Relaxed structures from a DFT study of SiCl4 adsorbed on Cu(100), with half a layer of Cl in fourfold hollows (c(2×2))

They can include metastable forms and reference structures, such as a clean host or a free molecule. Learned potentials proposed many of the starting structures, and made any amorphous part.

A slab (Cl12Cu64Si), relaxed in r2SCAN+rVV10 with the first 32 atoms held:
77
Lattice="10.07 0 0 0 10.07 0 0 0 28" pbc="T T F"
Cu 1.259 1.259 5
Cu 3.776 1.259 5
Cu 6.294 1.259 5
Cu 8.811 1.259 5
Cu 1.259 3.776 5
Cu 3.776 3.776 5
Cu 6.294 3.776 5
Cu 8.811 3.776 5
Cu 1.259 6.294 5
Cu 3.776 6.294 5
Cu 6.294 6.294 5
Cu 8.811 6.294 5
Cu 1.259 8.811 5
Cu 3.776 8.811 5
Cu 6.294 8.811 5
Cu 8.811 8.811 5
Cu 0 0 6.78
Cu 2.518 0 6.78
Cu 5.035 0 6.78
Cu 7.553 0 6.78
Cu 0 2.518 6.78
Cu 2.518 2.518 6.78
Cu 5.035 2.518 6.78
Cu 7.553 2.518 6.78
Cu 0 5.035 6.78
Cu 2.518 5.035 6.78
Cu 5.035 5.035 6.78
Cu 7.553 5.035 6.78
Cu 0 7.553 6.78
Cu 2.518 7.553 6.78
Cu 5.035 7.553 6.78
Cu 7.553 7.553 6.78
Cu 1.259 1.259 8.584
Cu 3.777 1.259 8.569
Cu 6.294 1.259 8.585
Cu 8.811 1.259 8.57
Cu 1.259 3.777 8.569
Cu 3.776 3.776 8.582
Cu 6.294 3.775 8.568
Cu 8.812 3.776 8.583
Cu 1.259 6.294 8.585
Cu 3.775 6.294 8.568
Cu 6.294 6.294 8.579
Cu 8.814 6.294 8.568
Cu 1.259 8.811 8.57
Cu 3.776 8.812 8.583
Cu 6.294 8.814 8.568
Cu 8.813 8.813 8.584
Cu -0.001 0 10.368
Cu 2.517 0 10.367
Cu 5.036 0.002 10.367
Cu 7.553 0.002 10.369
Cu 0 2.518 10.367
Cu 2.516 2.516 10.364
Cu 5.036 2.518 10.367
Cu 7.552 2.518 10.369
Cu 0.002 5.036 10.367
Cu 2.518 5.036 10.367
Cu 5.034 5.034 10.362
Cu 7.555 5.033 10.36
Cu 0.001 7.553 10.368
Cu 2.518 7.553 10.369
Cu 5.033 7.555 10.36
Cu 7.556 7.556 10.358
Cl 1.255 1.255 12.02
Cl 6.297 1.263 12.026
Cl 3.767 3.767 12.009
Cl 8.817 3.781 12.019
Cl 1.26 6.298 12.025
Cl 6.295 6.297 11.99
Cl 3.78 8.818 12.019
Cl 8.807 8.808 12.024
Cl 3.873 6.243 14.739
Cl 6.252 3.941 14.764
Cl 6.995 7.1 15.416
Si 5.596 5.654 15.624
Cl 5.258 5.326 17.59

A slab (Cl12Cu64Si), relaxed in r2SCAN+rVV10 with the first 32 atoms held:
77
Lattice="10.07 0 0 0 10.07 0 0 0 28" pbc="T T F"
Cu 1.259 1.259 5
Cu 3.776 1.259 5
Cu 6.294 1.259 5
Cu 8.811 1.259 5
Cu 1.259 3.776 5
Cu 3.776 3.776 5
Cu 6.294 3.776 5
Cu 8.811 3.776 5
Cu 1.259 6.294 5
Cu 3.776 6.294 5
Cu 6.294 6.294 5
Cu 8.811 6.294 5
Cu 1.259 8.811 5
Cu 3.776 8.811 5
Cu 6.294 8.811 5
Cu 8.811 8.811 5
Cu 0 0 6.78
Cu 2.518 0 6.78
Cu 5.035 0 6.78
Cu 7.553 0 6.78
Cu 0 2.518 6.78
Cu 2.518 2.518 6.78
Cu 5.035 2.518 6.78
Cu 7.553 2.518 6.78
Cu 0 5.035 6.78
Cu 2.518 5.035 6.78
Cu 5.035 5.035 6.78
Cu 7.553 5.035 6.78
Cu 0 7.553 6.78
Cu 2.518 7.553 6.78
Cu 5.035 7.553 6.78
Cu 7.553 7.553 6.78
Cu 1.259 1.259 8.585
Cu 3.775 1.259 8.568
Cu 6.294 1.259 8.579
Cu 8.813 1.259 8.568
Cu 1.259 3.776 8.569
Cu 3.776 3.777 8.582
Cu 6.294 3.778 8.568
Cu 8.812 3.777 8.584
Cu 1.259 6.294 8.584
Cu 3.777 6.294 8.569
Cu 6.294 6.294 8.585
Cu 8.811 6.294 8.57
Cu 1.259 8.812 8.57
Cu 3.776 8.811 8.584
Cu 6.294 8.81 8.568
Cu 8.813 8.81 8.584
Cu 0.001 0 10.369
Cu 2.518 0.001 10.369
Cu 0.001 2.517 10.367
Cu 2.517 2.517 10.367
Cu 5.034 2.519 10.362
Cu 7.555 2.52 10.361
Cu 0 5.036 10.367
Cu 2.516 5.037 10.364
Cu 5.036 5.036 10.367
Cu 7.553 5.035 10.369
Cu 0 7.553 10.368
Cu 2.518 7.553 10.367
Cu 5.036 7.552 10.367
Cu 7.553 7.552 10.369
Cu 5.033 10.068 10.361
Cu 7.556 10.067 10.359
Cl 1.262 1.256 12.025
Cl 6.296 1.257 11.992
Cl 3.767 3.786 12.009
Cl 8.818 3.773 12.019
Cl 1.255 6.298 12.02
Cl 6.297 6.292 12.025
Cl 3.781 8.806 12.019
Cl 8.808 8.816 12.024
Cl 3.905 1.319 14.761
Cl 6.235 3.669 14.753
Cl 7.048 0.536 15.439
Si 5.618 1.954 15.634
Cl 5.277 2.298 17.596

A slab (Cl12Cu64Si), relaxed in r2SCAN+rVV10 with the first 32 atoms held:
77
Lattice="10.07 0 0 0 10.07 0 0 0 28" pbc="T T F"
Cu 1.259 1.259 5
Cu 3.776 1.259 5
Cu 6.294 1.259 5
Cu 8.811 1.259 5
Cu 1.259 3.776 5
Cu 3.776 3.776 5
Cu 6.294 3.776 5
Cu 8.811 3.776 5
Cu 1.259 6.294 5
Cu 3.776 6.294 5
Cu 6.294 6.294 5
Cu 8.811 6.294 5
Cu 1.259 8.811 5
Cu 3.776 8.811 5
Cu 6.294 8.811 5
Cu 8.811 8.811 5
Cu 0 0 6.78
Cu 2.518 0 6.78
Cu 5.035 0 6.78
Cu 7.553 0 6.78
Cu 0 2.518 6.78
Cu 2.518 2.518 6.78
Cu 5.035 2.518 6.78
Cu 7.553 2.518 6.78
Cu 0 5.035 6.78
Cu 2.518 5.035 6.78
Cu 5.035 5.035 6.78
Cu 7.553 5.035 6.78
Cu 0 7.553 6.78
Cu 2.518 7.553 6.78
Cu 5.035 7.553 6.78
Cu 7.553 7.553 6.78
Cu 1.259 1.259 8.582
Cu 3.777 1.259 8.569
Cu 6.294 1.26 8.583
Cu 8.811 1.26 8.568
Cu 1.259 3.777 8.569
Cu 3.777 3.777 8.584
Cu 6.294 3.777 8.57
Cu 8.811 3.776 8.585
Cu 1.26 6.294 8.583
Cu 3.776 6.294 8.57
Cu 6.293 6.293 8.584
Cu 8.811 6.292 8.568
Cu 1.26 8.812 8.568
Cu 3.776 8.811 8.585
Cu 6.292 8.812 8.568
Cu 8.812 8.812 8.58
Cu 0.002 0.002 10.362
Cu 2.518 -0.001 10.367
Cu 5.034 0 10.367
Cu 7.551 0.003 10.361
Cu -0.001 2.518 10.367
Cu 2.519 2.519 10.364
Cu 5.036 2.518 10.367
Cu 7.553 2.518 10.369
Cu 0 5.035 10.367
Cu 2.518 5.036 10.367
Cu 5.036 5.036 10.368
Cu 7.552 5.035 10.369
Cu 0.003 7.551 10.361
Cu 2.517 7.553 10.369
Cu 5.034 7.553 10.369
Cu 7.55 7.55 10.359
Cl 1.269 1.269 12.009
Cl 6.288 1.255 12.019
Cl 3.78 3.781 12.02
Cl 8.808 3.775 12.025
Cl 1.255 6.289 12.019
Cl 6.298 6.298 12.024
Cl 3.774 8.809 12.025
Cl 8.809 8.81 11.992
Cl 8.873 1.167 14.746
Cl 1.125 8.879 14.764
Cl 8.049 8.111 15.445
Si 9.484 9.524 15.634
Cl 9.825 9.876 17.595

A slab (Cl12Cu64Si), relaxed in rev-vdW-DF2 with the first 32 atoms held:
77
Lattice="10.204 0 0 0 10.204 0 0 0 28.3724" pbc="T T F"
Cu 1.276 1.276 5.066
Cu 3.826 1.276 5.066
Cu 6.378 1.276 5.066
Cu 8.928 1.276 5.066
Cu 1.276 3.826 5.066
Cu 3.826 3.826 5.066
Cu 6.378 3.826 5.066
Cu 8.928 3.826 5.066
Cu 1.276 6.378 5.066
Cu 3.826 6.378 5.066
Cu 6.378 6.378 5.066
Cu 8.928 6.378 5.066
Cu 1.276 8.928 5.066
Cu 3.826 8.928 5.066
Cu 6.378 8.928 5.066
Cu 8.928 8.928 5.066
Cu 0 0 6.87
Cu 2.551 0 6.87
Cu 5.102 0 6.87
Cu 7.653 0 6.87
Cu 0 2.551 6.87
Cu 2.551 2.551 6.87
Cu 5.102 2.551 6.87
Cu 7.653 2.551 6.87
Cu 0 5.102 6.87
Cu 2.551 5.102 6.87
Cu 5.102 5.102 6.87
Cu 7.653 5.102 6.87
Cu 0 7.653 6.87
Cu 2.551 7.653 6.87
Cu 5.102 7.653 6.87
Cu 7.653 7.653 6.87
Cu 1.276 1.276 8.695
Cu 3.825 1.276 8.678
Cu 6.378 1.276 8.688
Cu 8.931 1.276 8.678
Cu 1.275 3.826 8.679
Cu 3.826 3.827 8.692
Cu 6.378 3.828 8.678
Cu 8.929 3.828 8.693
Cu 1.276 6.378 8.694
Cu 3.827 6.378 8.679
Cu 6.378 6.378 8.695
Cu 8.928 6.378 8.68
Cu 1.276 8.929 8.68
Cu 3.826 8.928 8.693
Cu 6.378 8.926 8.678
Cu 8.93 8.927 8.694
Cu 0.001 0 10.496
Cu 2.551 0 10.496
Cu 0.001 2.551 10.495
Cu 2.551 2.55 10.495
Cu 5.1 2.553 10.488
Cu 7.656 2.554 10.487
Cu 0 5.102 10.495
Cu 2.55 5.104 10.492
Cu 5.103 5.103 10.495
Cu 7.653 5.102 10.497
Cu 0 7.654 10.496
Cu 2.551 7.654 10.495
Cu 5.103 7.652 10.495
Cu 7.654 7.652 10.496
Cu 5.099 10.201 10.487
Cu 7.657 10.201 10.486
Cl 6.38 1.273 12.128
Cl 1.277 1.272 12.167
Cl 3.816 3.837 12.152
Cl 8.935 3.822 12.162
Cl 1.271 6.382 12.163
Cl 6.381 6.375 12.168
Cl 3.831 8.921 12.161
Cl 8.925 8.932 12.166
Cl 3.961 1.321 14.94
Cl 6.331 3.663 14.952
Cl 7.12 0.49 15.588
Si 5.697 1.929 15.817
Cl 5.372 2.248 17.801

A slab (Cl12Cu64Si), relaxed in vdW-DF2 with the first 32 atoms held:
77
Lattice="10.6168 0 0 0 10.6168 0 0 0 29.5204" pbc="T T F"
Cu 1.327 1.327 5.272
Cu 3.981 1.327 5.272
Cu 6.636 1.327 5.272
Cu 9.289 1.327 5.272
Cu 1.327 3.981 5.272
Cu 3.981 3.981 5.272
Cu 6.636 3.981 5.272
Cu 9.289 3.981 5.272
Cu 1.327 6.636 5.272
Cu 3.981 6.636 5.272
Cu 6.636 6.636 5.272
Cu 9.289 6.636 5.272
Cu 1.327 9.289 5.272
Cu 3.981 9.289 5.272
Cu 6.636 9.289 5.272
Cu 9.289 9.289 5.272
Cu 0 0 7.148
Cu 2.655 0 7.148
Cu 5.308 0 7.148
Cu 7.963 0 7.148
Cu 0 2.655 7.148
Cu 2.655 2.655 7.148
Cu 5.308 2.655 7.148
Cu 7.963 2.655 7.148
Cu 0 5.308 7.148
Cu 2.655 5.308 7.148
Cu 5.308 5.308 7.148
Cu 7.963 5.308 7.148
Cu 0 7.963 7.148
Cu 2.655 7.963 7.148
Cu 5.308 7.963 7.148
Cu 7.963 7.963 7.148
Cu 1.326 1.327 9.046
Cu 3.978 1.328 9.038
Cu 6.637 1.325 9.032
Cu 9.295 1.329 9.039
Cu 1.326 3.983 9.041
Cu 3.981 3.981 9.039
Cu 6.637 3.987 9.038
Cu 9.291 3.984 9.043
Cu 1.327 6.634 9.044
Cu 3.982 6.639 9.041
Cu 6.634 6.636 9.046
Cu 9.29 6.638 9.043
Cu 1.328 9.292 9.043
Cu 3.979 9.289 9.044
Cu 6.636 9.287 9.039
Cu 9.292 9.286 9.044
Cu 0.005 0.004 10.911
Cu 2.653 0.002 10.911
Cu 5.307 0.001 10.895
Cu 0.001 2.655 10.911
Cu 2.659 2.657 10.907
Cu 5.302 2.661 10.89
Cu 7.971 2.665 10.892
Cu 0.003 5.313 10.909
Cu 2.647 5.315 10.901
Cu 5.315 5.313 10.905
Cu 7.961 5.31 10.911
Cu 2.658 7.968 10.909
Cu 5.308 7.962 10.911
Cu 7.968 7.966 10.911
Cu 10.612 7.967 10.909
Cu 7.964 10.615 10.893
Cl 6.638 1.377 12.604
Cl 3.96 4.065 12.636
Cl 1.365 1.352 12.661
Cl 9.324 4 12.655
Cl 1.313 6.706 12.654
Cl 6.674 6.66 12.661
Cl 4.018 9.309 12.655
Cl 9.283 9.361 12.659
Cl 4.116 1.497 15.403
Cl 6.506 3.874 15.421
Cl 7.29 0.689 16.171
Si 5.842 2.144 16.323
Cl 5.453 2.52 18.307
